Relaxed point defects in Sr4Ti3O10 (I4/mmm)

Each is one defect in a periodic cell, named by the atoms that it adds and removes. Nearby atoms may have rearranged, and its site needn't be the most stable one. Unless it was free, the lattice is the bulk crystal's, which may come from another functional.

Al in place of one Ti atom (AlO50Sr20Ti14, atomic moments summing to 0.9 μB), loosely relaxed in r2SCAN:
85
Lattice="7.8094 3.9047 0 3.9047 -7.8094 0 1.9524 1.9524 -14.0727" pbc="T T T"
O 5.859 -5.857 -12.154
Sr 7.819 -3.915 -12.169
Sr 3.903 0.003 -12.169
Sr 7.81 -0.001 -12.171
Sr 11.713 -0.008 -12.169
Sr 7.801 3.912 -12.168
O 5.857 -1.962 -12.121
O 9.759 -1.951 -12.121
O 5.861 1.949 -12.121
O 9.765 1.958 -12.121
Ti 5.856 -5.859 -10.2
O 5.858 -3.906 -10.194
O 9.763 -3.907 -10.168
O 3.906 -1.955 -10.166
O 7.81 -1.954 -10.166
O 11.712 -1.957 -10.181
O 5.858 -0.004 -10.174
O 9.763 0 -10.17
O 3.908 1.951 -10.178
O 7.812 1.95 -10.166
O 9.763 3.902 -10.194
Ti 5.856 -1.952 -10.129
Ti 9.759 -1.956 -10.132
Ti 9.762 1.949 -10.128
Ti 5.861 1.952 -10.132
Sr 3.927 -3.925 -8.385
Sr 7.791 -3.917 -8.382
Sr 3.891 0.012 -8.383
Sr 7.805 -0.002 -8.376
Sr 7.827 3.917 -8.37
O 5.86 -5.863 -8.199
O 5.857 -1.961 -8.184
O 9.771 -1.949 -8.184
O 5.85 1.951 -8.185
O 9.762 1.955 -8.184
O 3.904 -3.914 -5.892
O 7.816 -3.908 -5.891
O 3.901 -0.005 -5.892
O 7.813 0.006 -5.891
O 7.808 3.907 -5.877
Sr 5.843 -5.875 -5.705
Sr 5.863 -1.955 -5.701
Sr 9.774 -1.973 -5.69
Sr 5.878 1.965 -5.692
Sr 9.747 1.973 -5.692
O 3.905 -5.857 -3.882
Ti 3.908 -3.905 -3.947
O 5.857 -3.907 -3.91
Ti 7.81 -3.908 -3.944
O 9.761 -3.907 -3.895
O 3.906 -1.956 -3.906
O 7.809 -1.952 -3.901
O 1.956 0.001 -3.893
Ti 3.91 0 -3.943
O 5.859 -0.002 -3.91
Ti 7.813 -0.005 -3.946
O 9.763 0 -3.911
O 7.811 1.949 -3.883
O 3.906 1.951 -3.907
Ti 7.813 3.903 -3.877
O 3.905 -3.914 -1.954
O 7.807 -3.906 -1.954
O 3.91 -0.005 -1.955
O 7.811 0.006 -1.954
Sr 5.868 -5.868 -1.907
Sr 5.859 -1.955 -1.904
Sr 9.765 -1.96 -1.906
Sr 1.956 -1.948 -1.907
Sr 5.851 1.959 -1.907
O 7.81 3.901 -1.923
O 3.905 -5.893 -0.002
Ti 3.922 -3.962 -0.002
O 1.953 -3.907 -0.002
O 5.858 -3.911 -0.001
Ti 7.872 -3.895 -0.001
O 9.79 -3.905 -0.001
O 3.905 -1.958 0
O 7.811 -1.95 -0.002
Al 0.002 -0.002 -0.002
O 1.927 -0.003 -0.002
Ti 3.845 -0.013 -0.002
O 5.859 0.002 -0.001
Ti 7.794 0.054 -0.001
O 3.906 1.95 -0.002
O 7.812 1.984 -0.001

Sb in place of one O atom (O49SbSr20Ti15, charge -1), loosely relaxed in r2SCAN:
85
Lattice="7.8094 3.9047 0 3.9047 -7.8094 0 1.9524 1.9524 -14.0727" pbc="T T T"
O 5.831 -5.833 -12.24
Sr 7.84 -3.885 -12.172
O 9.726 -1.952 -12.157
O 5.846 -1.909 -12.157
Sr 3.924 -0.033 -12.182
Sr 7.817 -0.001 -12.152
Sr 11.704 0.026 -12.181
O 9.766 1.902 -12.153
O 5.912 1.957 -12.156
Sr 7.786 3.884 -12.183
Ti 5.865 -5.869 -10.344
O 5.87 -3.885 -10.319
O 11.692 -1.946 -10.319
O 3.922 1.937 -10.343
O 9.752 3.886 -10.336
O 9.755 -3.906 -10.19
O 3.903 -1.951 -10.191
Ti 5.885 -2.004 -10.179
O 7.807 -1.943 -10.219
Ti 9.813 -1.927 -10.182
O 5.87 0 -10.218
O 9.75 -0.001 -10.213
Ti 5.815 1.92 -10.184
O 7.809 1.945 -10.213
Ti 9.738 1.992 -10.189
Sr 3.757 -3.773 -8.375
Sr 7.94 -3.758 -8.374
Sr 4.054 -0.135 -8.376
Sr 7.811 -0.001 -8.424
Sr 7.679 3.752 -8.38
O 5.902 -1.949 -8.215
O 9.756 -1.905 -8.215
O 5.851 1.906 -8.22
O 9.721 1.957 -8.216
Sb 5.869 -5.847 -7.821
O 7.806 -0.008 -5.895
O 7.99 -3.775 -5.815
O 3.777 -3.721 -5.818
O 4.036 -0.18 -5.816
O 7.62 3.772 -5.825
Sr 5.88 -2.024 -5.721
Sr 9.829 -1.92 -5.723
Sr 5.777 1.923 -5.725
Sr 9.741 2.022 -5.725
Sr 5.856 -5.852 -5.109
Ti 7.807 0.002 -3.955
O 3.826 -5.847 -3.873
Ti 3.85 -3.847 -3.915
O 5.863 -3.825 -3.867
Ti 7.866 -3.848 -3.914
O 7.86 -1.929 -3.853
O 1.944 -0.078 -3.877
Ti 3.959 -0.055 -3.914
O 5.88 -0.051 -3.853
O 9.738 0.055 -3.866
O 3.982 1.945 -3.872
O 7.753 1.931 -3.865
Ti 7.752 3.852 -3.936
O 3.903 -1.949 -3.751
O 9.763 -3.903 -3.748
O 7.849 3.891 -1.959
O 3.883 -3.923 -1.943
O 7.769 -3.907 -1.941
Sr 5.874 -1.965 -1.919
Sr 1.944 -1.949 -1.928
Sr 9.771 -1.923 -1.928
O 3.914 0.039 -1.939
O 7.821 0.002 -1.941
Sr 5.836 1.93 -1.928
Sr 5.871 -5.847 -1.838
Ti 7.81 3.899 -0.069
O 3.908 -5.853 -0.031
O 7.805 -5.852 -0.004
O 1.953 -3.904 -0.002
Ti 3.909 -3.903 -0.011
O 5.845 -3.908 -0.018
Ti 7.82 -3.894 -0.013
O 9.755 -3.907 -0.047
O 7.81 -1.959 -0.022
O 3.905 -1.943 -0.036
O 1.963 0.005 -0.008
Ti 3.912 -0.009 -0.01
O 5.867 0.006 -0.023
Ti 7.809 0.002 -0.025
O 7.814 1.949 -0.004

Sb in place of one O atom (O49SbSr20Ti15, charge +1), loosely relaxed in r2SCAN:
85
Lattice="7.8094 3.9047 0 3.9047 -7.8094 0 1.9524 1.9524 -14.0727" pbc="T T T"
O 11.711 -1.959 -14.066
O 7.802 -1.96 -14.041
O 5.864 -0.021 -13.962
O 7.815 1.95 -14.043
O 9.76 3.928 -13.93
O 5.881 -5.531 -12.204
Sr 7.881 -3.866 -12.188
Sr 3.974 -0.094 -12.198
Sr 7.815 -0.013 -12.174
Sr 11.659 0.026 -12.224
Sr 7.736 3.851 -12.22
O 5.83 -2.199 -12.062
O 9.723 -1.925 -12.132
O 9.789 1.898 -12.127
O 5.879 1.992 -12.133
Ti 5.866 -5.943 -10.459
O 11.717 -1.958 -10.337
O 5.884 -0.046 -10.269
O 3.915 1.891 -10.299
O 9.751 3.917 -10.349
O 9.788 -3.903 -10.18
O 3.901 -1.982 -10.156
O 7.796 -2.014 -10.182
Ti 9.823 -1.915 -10.207
O 9.707 0.013 -10.192
Ti 5.819 1.96 -10.187
O 7.804 1.958 -10.228
Ti 9.718 1.959 -10.241
Ti 5.878 -1.933 -10.096
O 5.87 -4.124 -9.611
Sr 3.98 -0.045 -8.396
Sr 7.777 0.037 -8.401
Sr 7.78 3.838 -8.408
Sr 8.146 -3.66 -8.312
Sr 11.36 0.246 -8.308
O 9.818 -1.855 -8.218
O 5.885 -1.78 -8.172
O 5.886 1.926 -8.229
O 9.679 2.08 -8.208
Sb 5.852 -5.371 -7.921
O 3.857 -0.034 -5.85
O 7.853 -0.026 -5.894
O 3.698 -3.75 -5.801
O 8.046 -3.747 -5.81
O 7.793 3.913 -5.848
Sr 5.862 -2.02 -5.731
Sr 9.845 -1.911 -5.693
Sr 5.786 1.933 -5.723
Sr 9.726 2.006 -5.684
Sr 5.844 -5.996 -5.263
O 5.868 -3.904 -3.965
Ti 7.813 -0.012 -3.983
O 7.753 1.941 -3.954
Ti 3.877 -3.883 -3.928
Ti 7.842 -3.87 -3.946
Ti 3.951 -0.062 -3.914
O 5.859 -0.018 -3.935
O 3.938 1.961 -3.869
Ti 7.758 3.84 -3.925
O 3.882 -5.845 -3.818
O 9.779 -3.895 -3.788
O 3.934 -1.944 -3.843
O 7.802 -1.925 -3.819
O 1.949 -0.071 -3.79
O 9.733 0.019 -3.798
Sr 5.886 -5.861 -1.88
O 7.77 -3.901 -1.933
O 3.945 -3.811 -1.935
Sr 1.967 -1.973 -1.933
Sr 5.868 -1.967 -1.928
Sr 9.754 -1.932 -1.948
O 3.957 -0.023 -1.924
O 7.762 0.099 -1.927
Sr 5.82 1.924 -1.947
O 7.805 3.788 -1.945
O 3.903 -5.856 -0.19
Ti 7.797 0.011 -0.052
Ti 7.813 3.889 -0.097
O 7.799 -5.857 -0.002
Ti 3.919 -3.951 -0.029
O 1.956 -3.899 -0.015
Ti 7.821 -3.899 -0.039
O 7.813 -1.942 -0.03
O 1.959 -0.015 -0.023
Ti 3.904 -0.034 -0.006

Sb in place of one O atom (O49SbSr20Ti15, charge +3), loosely relaxed in r2SCAN:
85
Lattice="7.8094 3.9047 0 3.9047 -7.8094 0 1.9524 1.9524 -14.0727" pbc="T T T"
O 9.745 0.02 -14.062
O 3.897 -1.942 -14.031
O 11.707 -1.939 -13.989
O 7.798 1.946 -14.048
O 9.739 3.939 -13.976
Ti 5.86 -2.005 -13.939
O 5.847 -0.036 -13.891
O 5.944 -5.552 -12.169
Sr 7.892 -3.869 -12.197
Sr 3.912 -0.033 -12.179
Sr 7.8 0.007 -12.17
Sr 11.605 0.043 -12.229
Sr 7.704 3.853 -12.235
O 5.838 -2.215 -12.057
O 9.666 -1.953 -12.149
O 5.737 2.005 -12.104
O 9.739 1.997 -12.132
Ti 5.775 -5.875 -10.433
O 11.671 -1.829 -10.354
O 5.813 -0.007 -10.264
O 9.599 0.05 -10.274
Ti 9.663 2.014 -10.276
O 9.663 3.991 -10.268
O 9.77 -3.868 -10.199
O 7.741 -2.004 -10.158
O 3.857 -1.935 -10.198
Ti 9.746 -1.908 -10.245
Ti 5.791 1.979 -10.168
O 7.739 1.994 -10.245
Ti 5.837 -1.889 -10.022
O 3.79 1.993 -10.012
O 5.775 -4.047 -9.457
Sr 11.231 0.238 -8.491
Sr 3.913 -0.016 -8.353
Sr 7.75 0.078 -8.391
Sr 7.751 3.834 -8.41
Sr 8.188 -3.669 -8.312
O 9.81 -1.841 -8.253
O 5.823 -1.679 -8.161
O 5.89 1.966 -8.213
O 9.659 2.08 -8.226
Sb 5.769 -5.23 -7.792
O 4.51 -4.33 -6.481
O 7.815 -0.024 -5.914
O 8.01 -3.797 -5.793
O 3.834 0.076 -5.843
O 7.859 3.926 -5.841
Sr 5.955 -2.083 -5.737
Sr 9.911 -1.97 -5.704
Sr 5.808 1.897 -5.704
Sr 9.703 2.046 -5.706
Sr 5.931 -6.007 -5.156
O 3.96 -2.039 -4.166
O 9.848 0.012 -4.074
Ti 7.858 -0.046 -4.033
Ti 7.896 -3.898 -3.92
Ti 3.996 -0.12 -3.926
O 5.893 -0.081 -3.926
O 7.787 1.919 -3.941
Ti 7.797 3.816 -3.916
O 3.914 -5.835 -3.79
O 5.89 -3.91 -3.84
O 9.812 -3.912 -3.833
O 7.878 -1.938 -3.837
O 1.972 -0.123 -3.751
O 3.992 1.925 -3.772
Ti 3.941 -3.909 -3.686
O 7.858 0.059 -1.951
O 7.859 -3.858 -1.918
O 3.848 -3.723 -1.929
Sr 1.923 -1.955 -1.9
Sr 5.939 -1.963 -1.901
Sr 9.751 -1.965 -1.92
O 3.969 -0.197 -1.943
Sr 5.847 1.894 -1.947
O 7.756 3.808 -1.942
Sr 5.923 -5.899 -1.843
O 3.892 -5.839 -0.187
O 1.945 -0.013 -0.069
Ti 7.81 0.014 -0.063
O 3.9 1.931 -0.053
Ti 7.797 3.899 -0.1
O 5.832 -3.922 -0.025
Ti 7.821 -3.909 -0.041
Ti 3.899 -0.07 -0.017

Sb in place of one O atom (O49SbSr20Ti15, atomic moments summing to 0.6 μB), loosely relaxed in r2SCAN:
85
Lattice="7.8094 3.9047 0 3.9047 -7.8094 0 1.9524 1.9524 -14.0727" pbc="T T T"
O 9.748 -3.892 -14.069
O 5.859 0.004 -14.015
O 9.76 3.926 -13.953
O 5.863 -5.605 -12.231
Sr 7.861 -3.88 -12.164
Sr 3.97 -0.083 -12.182
Sr 7.812 -0.018 -12.154
Sr 11.686 0.026 -12.187
Sr 7.751 3.852 -12.199
O 5.847 -2.063 -12.119
O 9.715 -1.914 -12.144
O 9.767 1.881 -12.134
O 5.901 1.991 -12.142
Ti 5.869 -5.921 -10.434
O 9.744 3.917 -10.381
O 11.708 -1.961 -10.336
O 3.917 1.909 -10.331
O 9.755 -3.895 -10.182
O 3.906 -1.944 -10.171
O 7.812 -1.95 -10.192
Ti 9.822 -1.933 -10.188
O 5.875 -0.01 -10.241
O 9.741 0.016 -10.174
Ti 5.817 1.914 -10.185
O 7.809 1.959 -10.204
Ti 9.734 1.962 -10.209
Ti 5.889 -2.026 -10.132
O 5.867 -3.939 -10.031
Sr 4.039 -0.1 -8.388
Sr 7.793 0.009 -8.41
Sr 7.71 3.782 -8.395
Sr 3.68 -3.728 -8.344
Sr 8.016 -3.706 -8.346
O 5.9 -1.857 -8.18
O 9.79 -1.894 -8.211
O 5.86 1.93 -8.219
O 9.723 2.037 -8.214
Sb 5.861 -5.725 -7.865
O 7.824 -0.022 -5.893
O 3.755 -3.75 -5.804
O 7.992 -3.743 -5.808
O 3.951 -0.086 -5.832
O 7.721 3.869 -5.838
Sr 5.867 -2.007 -5.71
Sr 9.839 -1.909 -5.701
Sr 5.775 1.94 -5.72
Sr 9.745 2.022 -5.702
Sr 5.84 -5.882 -5.153
Ti 7.807 0.005 -3.967
Ti 3.856 -3.852 -3.9
O 5.861 -3.847 -3.883
Ti 7.852 -3.846 -3.917
Ti 3.949 -0.046 -3.91
O 5.866 -0.027 -3.888
O 7.748 1.943 -3.937
O 3.956 1.964 -3.863
Ti 7.755 3.85 -3.928
O 3.853 -5.838 -3.809
O 9.766 -3.886 -3.788
O 3.91 -1.934 -3.817
O 7.831 -1.915 -3.818
O 1.94 -0.057 -3.825
O 9.732 0.05 -3.84
O 7.81 3.807 -1.95
O 7.786 -3.9 -1.933
O 3.896 -3.82 -1.934
Sr 1.963 -1.954 -1.92
Sr 5.868 -1.964 -1.914
Sr 9.762 -1.922 -1.928
O 3.933 0.011 -1.928
O 7.798 0.092 -1.931
Sr 5.83 1.931 -1.929
Sr 5.89 -5.849 -1.839
O 3.901 -5.845 -0.153
Ti 7.819 3.882 -0.083
O 1.949 -3.893 0.001
Ti 3.921 -3.938 -0.01
O 5.846 -3.901 -0.002
Ti 7.828 -3.899 -0.018
O 9.758 -3.903 -0.004
O 7.806 -1.94 -0.042
O 1.956 0.004 -0.013
Ti 3.915 -0.027 -0.002
O 5.863 0.013 -0.003
Ti 7.809 -0.001 -0.034

Sb in place of one O atom (O49SbSr20Ti15, charge +2, atomic moments summing to 0.6 μB), loosely relaxed in r2SCAN:
85
Lattice="7.8094 3.9047 0 3.9047 -7.8094 0 1.9524 1.9524 -14.0727" pbc="T T T"
O 11.715 -1.959 -14.056
O 7.809 -1.961 -14.035
O 5.865 -0.022 -13.954
O 7.805 1.947 -14.026
O 9.755 3.922 -13.937
O 5.907 -5.552 -12.215
Sr 7.882 -3.859 -12.199
Sr 3.973 -0.09 -12.215
Sr 7.81 -0.018 -12.184
Sr 11.667 0.031 -12.239
Sr 7.724 3.842 -12.235
O 5.841 -2.195 -12.055
O 9.753 -1.925 -12.117
O 9.78 1.891 -12.131
O 5.808 1.989 -12.112
Ti 5.853 -5.967 -10.493
O 9.746 3.908 -10.355
O 11.743 -1.948 -10.279
O 5.864 -0.041 -10.254
Ti 9.714 1.951 -10.268
O 9.794 -3.896 -10.176
O 3.898 -1.994 -10.157
O 7.807 -2.008 -10.159
Ti 9.82 -1.908 -10.217
O 9.699 0.012 -10.181
O 3.874 1.91 -10.173
Ti 5.815 1.972 -10.183
O 7.788 1.951 -10.228
Ti 5.874 -1.917 -10.102
O 5.864 -4.128 -9.612
Sr 3.967 -0.064 -8.396
Sr 7.762 0.049 -8.391
Sr 7.787 3.807 -8.409
Sr 8.197 -3.62 -8.292
Sr 11.313 0.268 -8.295
O 9.857 -1.861 -8.199
O 5.862 -1.785 -8.174
O 5.878 1.947 -8.214
O 9.687 2.079 -8.212
Sb 5.876 -5.292 -7.958
O 3.838 0.03 -5.868
O 7.852 -0.034 -5.897
O 7.831 3.966 -5.861
O 3.756 -3.838 -5.824
O 8.001 -3.801 -5.823
Sr 5.872 -2.027 -5.722
Sr 9.835 -1.915 -5.664
Sr 5.794 1.928 -5.71
Sr 9.735 2.007 -5.676
Sr 5.847 -5.969 -5.25
Ti 7.813 -0.014 -3.991
O 7.761 1.944 -3.976
Ti 3.882 -3.89 -3.916
O 5.869 -3.895 -3.931
Ti 7.842 -3.881 -3.938
O 3.921 -1.944 -3.904
Ti 3.946 -0.055 -3.921
O 5.858 -0.023 -3.944
Ti 7.768 3.845 -3.933
O 3.89 -5.846 -3.793
O 9.779 -3.898 -3.826
O 7.813 -1.932 -3.836
O 1.949 -0.061 -3.789
O 9.742 0.021 -3.82
O 3.932 1.956 -3.844
O 7.786 3.779 -1.958
Sr 5.891 -5.862 -1.879
O 7.794 -3.898 -1.933
O 3.939 -3.793 -1.935
Sr 1.966 -1.974 -1.94
Sr 5.871 -1.969 -1.933
Sr 9.754 -1.937 -1.947
O 3.963 -0.047 -1.929
O 7.761 0.091 -1.935
Sr 5.823 1.92 -1.948
O 3.902 -5.856 -0.186
Ti 7.797 0.007 -0.063
Ti 7.814 3.881 -0.119
O 7.799 -5.861 -0.001
Ti 3.922 -3.953 -0.031
O 1.955 -3.9 -0.008
Ti 7.827 -3.901 -0.047
O 7.809 -1.944 -0.029
O 1.953 -0.02 -0.048
Ti 3.899 -0.042 -0.018

N in place of one O atom (NO49Sr20Ti15, charge -1), loosely relaxed in r2SCAN:
85
Lattice="7.8094 3.9047 0 3.9047 -7.8094 0 1.9524 1.9524 -14.0727" pbc="T T T"
Ti 5.856 -1.951 -14.066
Ti 9.759 -1.954 -14.066
Ti 5.859 1.953 -14.066
Ti 9.763 1.95 -14.068
Ti 5.857 -5.858 -14.035
O 5.856 -5.856 -12.188
Sr 7.798 -3.917 -12.12
O 9.74 -1.952 -12.133
O 5.855 -1.925 -12.133
Sr 3.893 0.016 -12.124
Sr 7.813 0.003 -12.132
Sr 11.728 -0.013 -12.124
O 9.767 1.931 -12.135
O 5.882 1.953 -12.132
Sr 7.825 3.917 -12.119
O 5.859 -3.879 -10.211
O 9.764 -3.903 -10.169
O 3.907 -1.95 -10.17
O 7.808 -1.945 -10.17
O 11.693 -1.949 -10.209
O 5.862 0.007 -10.17
O 9.764 -0.002 -10.166
O 3.932 1.955 -10.209
O 7.817 1.951 -10.17
O 9.768 3.884 -10.208
Ti 5.864 -1.963 -10.12
Ti 9.778 -1.948 -10.122
Ti 5.849 1.95 -10.121
Ti 9.762 1.968 -10.124
Ti 5.861 -5.855 -9.981
Sr 3.914 -3.896 -8.354
Sr 7.814 -3.899 -8.359
Sr 3.916 -0.004 -8.356
Sr 7.807 0.005 -8.381
Sr 7.806 3.9 -8.357
N 5.861 -5.859 -8.166
O 5.868 -1.952 -8.177
O 9.77 -1.936 -8.177
O 5.853 1.948 -8.177
O 9.759 1.959 -8.178
O 3.876 -3.871 -5.887
O 7.836 -3.884 -5.888
O 3.927 -0.028 -5.885
O 7.81 -0.009 -5.903
O 7.781 3.882 -5.891
Sr 5.851 -5.853 -5.665
Sr 5.854 -1.955 -5.697
Sr 9.761 -1.959 -5.689
Sr 5.866 1.955 -5.694
Sr 9.755 1.954 -5.691
O 3.897 -5.855 -3.917
Ti 3.899 -3.901 -3.935
O 5.853 -3.899 -3.915
Ti 7.811 -3.903 -3.937
O 9.757 -3.907 -3.889
O 3.902 -1.95 -3.889
O 7.807 -1.952 -3.904
O 1.955 -0.004 -3.917
Ti 3.908 -0.003 -3.934
O 5.861 -0.004 -3.905
Ti 7.81 -0.001 -3.938
O 9.758 0 -3.906
O 7.807 1.945 -3.904
O 3.908 1.952 -3.921
Ti 7.805 3.901 -3.925
O 3.899 -3.904 -1.964
O 7.79 -3.913 -1.963
O 3.912 0.015 -1.962
O 7.815 -0.011 -1.965
O 7.816 3.907 -1.983
Sr 5.853 -5.859 -1.921
Sr 5.856 -1.953 -1.924
Sr 9.763 -1.957 -1.924
Sr 1.95 -1.948 -1.923
Sr 5.861 1.954 -1.924
O 3.902 -5.848 -0.024
O 5.85 -3.905 -0.014
O 9.752 -3.908 -0.029
O 7.809 -1.958 -0.018
O 3.905 -1.947 -0.021
O 1.962 0.004 -0.024
O 5.862 0.001 -0.018
O 9.762 0 -0.008
O 7.811 1.943 -0.027
O 3.905 1.953 -0.004

N in place of one O atom (NO49Sr20Ti15, charge +1, atomic moments summing to 1.4 μB), relaxed in r2SCAN:
85
Lattice="7.8094 3.9047 0 3.9047 -7.8094 0 1.9524 1.9524 -14.0727" pbc="T T T"
O 3.908 -1.955 -14.059
O 5.86 3.903 -14.058
O 5.866 -3.927 -14.034
O 11.736 -1.95 -14.036
O 3.888 1.945 -14.036
O 9.76 3.922 -14.032
Sr 3.959 -0.048 -12.15
Sr 7.811 0.001 -12.151
Sr 11.663 0.048 -12.15
Sr 7.764 3.853 -12.153
N 5.861 -5.858 -12.108
Sr 7.858 -3.85 -12.15
O 5.87 -1.947 -12.117
O 9.758 -1.944 -12.118
O 5.865 1.941 -12.118
O 9.756 1.944 -12.117
O 5.868 -3.923 -10.177
O 9.764 -3.904 -10.18
O 3.909 -1.953 -10.179
O 7.821 -1.952 -10.161
O 11.738 -1.949 -10.18
O 5.86 -0.008 -10.162
O 9.766 0.007 -10.163
O 3.89 1.949 -10.179
O 7.805 1.953 -10.163
O 9.761 3.923 -10.176
Ti 5.866 -1.956 -10.138
Ti 9.771 -1.945 -10.139
Ti 5.856 1.947 -10.138
Ti 9.762 1.956 -10.14
Ti 5.864 -5.857 -9.998
Sr 3.889 -3.878 -8.368
Sr 7.84 -3.879 -8.364
Sr 3.931 -0.032 -8.367
Sr 7.81 0 -8.384
Sr 7.784 3.88 -8.378
O 5.858 -1.974 -8.188
O 9.788 -1.949 -8.191
O 5.832 1.951 -8.19
O 9.767 1.969 -8.191
O 5.864 -5.854 -8.112
O 3.902 -3.888 -5.886
O 7.802 -3.896 -5.886
O 3.923 -0.02 -5.886
O 7.801 -0.018 -5.894
O 7.801 3.896 -5.923
Sr 5.865 -5.848 -5.673
Sr 5.858 -1.962 -5.697
Sr 9.751 -1.949 -5.708
Sr 5.845 1.941 -5.708
Sr 9.767 1.949 -5.708
Ti 3.902 -3.911 -3.95
Ti 7.815 -3.902 -3.95
Ti 7.803 0.002 -3.956
Ti 7.803 3.899 -4.009
O 3.901 -5.863 -3.934
O 5.858 -3.908 -3.887
O 9.762 -3.906 -3.927
O 3.902 -1.96 -3.883
O 7.808 -1.951 -3.886
O 1.947 -0.006 -3.932
Ti 3.897 -0.009 -3.949
O 5.852 -0.005 -3.889
O 9.758 -0.003 -3.908
O 3.905 1.948 -3.908
O 7.804 1.949 -3.935
Sr 5.875 -5.84 -1.952
Sr 1.966 -1.972 -1.956
Sr 9.743 -1.933 -1.956
Sr 5.836 1.933 -1.956
O 7.81 3.899 -2.004
O 3.898 -3.947 -1.944
O 7.845 -3.914 -1.945
Sr 5.855 -1.953 -1.937
O 3.869 0.005 -1.944
O 7.816 0.036 -1.944
Ti 7.808 3.906 -0.132
Ti 3.907 -3.907 -0.01
O 5.869 -3.908 -0.009
Ti 7.812 -3.899 -0.01
O 3.907 -1.964 -0.008
O 7.813 -1.944 -0.008
Ti 3.899 -0.002 -0.009
O 5.85 -0.001 -0.008
Ti 7.804 0.006 -0.012

N in place of one O atom (NO49Sr20Ti15, charge +3, atomic moments summing to 1.5 μB), loosely relaxed in r2SCAN:
85
Lattice="7.8094 3.9047 0 3.9047 -7.8094 0 1.9524 1.9524 -14.0727" pbc="T T T"
O 7.781 -2.131 -14.065
O 11.765 1.736 -14.06
O 5.942 3.908 -14.064
O 5.847 -4.549 -12.863
N 5.847 -5.623 -12.166
O 9.743 2.005 -12.156
Sr 8.043 -3.773 -12.052
O 5.873 -1.945 -12.139
O 9.815 -1.928 -12.129
Sr 3.941 -0.023 -12.098
Sr 7.786 0.036 -12.106
Sr 11.462 0.117 -12.06
O 5.85 1.937 -12.15
Sr 7.772 3.862 -12.129
O 9.751 3.978 -10.252
O 9.786 -3.883 -10.179
O 3.896 -1.921 -10.195
O 7.828 -1.932 -10.18
O 11.746 -1.901 -10.152
O 5.858 0.014 -10.194
O 9.742 0.044 -10.165
O 3.879 1.974 -10.19
O 7.799 1.982 -10.184
O 5.868 -3.901 -10.105
Ti 5.867 -1.964 -10.142
Ti 9.785 -1.916 -10.112
Ti 5.843 1.945 -10.128
Ti 9.738 2.011 -10.125
Ti 5.86 -5.828 -9.915
Sr 3.876 -3.826 -8.359
Sr 7.855 -3.846 -8.367
Sr 3.95 -0.028 -8.36
Sr 7.793 0.009 -8.387
Sr 7.772 3.89 -8.383
O 5.858 -1.908 -8.203
O 9.778 -1.924 -8.192
O 5.839 1.958 -8.21
O 9.766 2.031 -8.217
O 5.876 -5.876 -8.101
O 7.808 -3.905 -5.904
O 3.903 -3.847 -5.893
O 3.93 -0.054 -5.884
O 7.816 0.028 -5.894
O 7.783 3.836 -5.939
Sr 5.888 -5.847 -5.682
Sr 5.845 -1.959 -5.719
Sr 9.738 -1.926 -5.728
Sr 5.836 1.928 -5.731
Sr 9.77 1.942 -5.736
Ti 7.797 3.904 -4.075
O 3.907 -5.868 -4.033
Ti 3.908 -3.929 -3.984
Ti 7.816 -3.895 -3.995
O 1.947 -0.029 -3.955
Ti 3.891 -0.021 -3.972
Ti 7.799 0.011 -3.981
O 5.861 -3.913 -3.906
O 9.765 -3.914 -3.924
O 7.812 -1.955 -3.924
O 5.86 -0.012 -3.898
O 9.769 0.003 -3.909
O 3.907 1.941 -3.923
O 7.802 1.961 -3.863
O 3.911 -1.978 -3.824
Sr 1.986 -2.006 -2.052
Sr 5.919 -5.823 -2.044
O 7.809 -3.91 -1.951
O 11.75 -3.719 -2.013
Sr 5.859 -1.945 -2.003
Sr 9.694 -1.943 -2.04
O 7.832 -0.031 -1.953
Sr 5.783 1.893 -2.03
O 3.905 -4.121 -1.895
O 3.88 0.025 -1.949
Ti 7.811 3.712 -0.28
O 9.834 -3.876 -0.062
O 3.86 -1.965 -0.071
O 7.898 1.927 -0.075
Ti 7.8 -3.904 -0.037
Ti 3.89 -3.76 -0.003
O 7.721 -1.987 0.001
Ti 7.765 -0.085 -0.042
O 5.857 -0.012 -0.034
O 1.91 0.094 -0.014
Ti 3.867 0.079 -0.025
